Relaxed crystal structures

Ba3In(BO3)3 (R-3), relaxed in r2SCAN:
{"group": "R-3", "cell": {"a": 12.781, "c": 9.401}, "sites": [["Ba", "18f", 0.0388, 0.4701, 0.3055], ["In", "3a", 0, 0, 0], ["In", "3b", 0, 0, 0.5], ["B", "18f", 0.0553, 0.1864, 0.235], ["O", "18f", 0.0114, 0.2579, 0.1866], ["O", "18f", 0.032, 0.8834, 0.1451], ["O", "18f", 0.0496, 0.1621, 0.3799]]}

Ca3In(BO3)3 (R-3), relaxed in r2SCAN:
{"group": "R-3", "cell": {"a": 11.925, "c": 9.068}, "sites": [["Ca", "18f", 0.0345, 0.4483, 0.3261], ["In", "3a", 0, 0, 0], ["In", "3b", 0, 0, 0.5], ["B", "18f", 0.0544, 0.2004, 0.2462], ["O", "18f", -0.0294, 0.2446, 0.2213], ["O", "18f", 0.0577, 0.8849, 0.1337], ["O", "18f", 0.0851, 0.1848, 0.3895]]}

Sr3Ga(BO3)3 (R-3), relaxed in r2SCAN:
{"group": "R-3", "cell": {"a": 11.977, "c": 8.975}, "sites": [["Sr", "18f", 0.039, 0.4724, 0.3049], ["Ga", "3a", 0, 0, 0], ["Ga", "3b", 0, 0, 0.5], ["B", "18f", 0.054, 0.1843, 0.2321], ["O", "18f", 0.0101, 0.2637, 0.1845], ["O", "18f", 0.0259, 0.8808, 0.1364], ["O", "18f", 0.0484, 0.1573, 0.383]]}

Ba3Ga(BO3)3 (R-3), relaxed in r2SCAN:
{"group": "R-3", "cell": {"a": 12.63, "c": 9.124}, "sites": [["Ba", "18f", 0.0381, 0.4715, 0.3025], ["Ga", "3a", 0, 0, 0], ["Ga", "3b", 0, 0, 0.5], ["B", "18f", 0.0522, 0.1762, 0.2332], ["O", "18f", 0.0144, 0.2563, 0.1903], ["O", "18f", 0.0267, 0.8881, 0.1359], ["O", "18f", 0.0458, 0.1486, 0.3815]]}

Sr3In(BO3)3 (R-3), relaxed in r2SCAN:
{"group": "R-3", "cell": {"a": 12.188, "c": 9.195}, "sites": [["Sr", "18f", 0.0398, 0.4696, 0.3071], ["In", "3a", 0, 0, 0], ["In", "3b", 0, 0, 0.5], ["B", "18f", 0.0566, 0.1944, 0.2348], ["O", "18f", 0.0055, 0.2634, 0.1825], ["O", "18f", 0.0327, 0.8768, 0.1457], ["O", "18f", 0.0518, 0.1711, 0.383]]}

Ca3Ga(BO3)3 (R-3), relaxed in r2SCAN:
{"group": "R-3", "cell": {"a": 11.506, "c": 8.788}, "sites": [["Ca", "18f", 0.0387, 0.4699, 0.3054], ["Ga", "3a", 0, 0, 0], ["Ga", "3b", 0, 0, 0.5], ["B", "18f", 0.0538, 0.1907, 0.2309], ["O", "18f", 0.0059, 0.2699, 0.179], ["O", "18f", 0.0271, 0.8761, 0.1361], ["O", "18f", 0.0469, 0.1632, 0.3846]]}
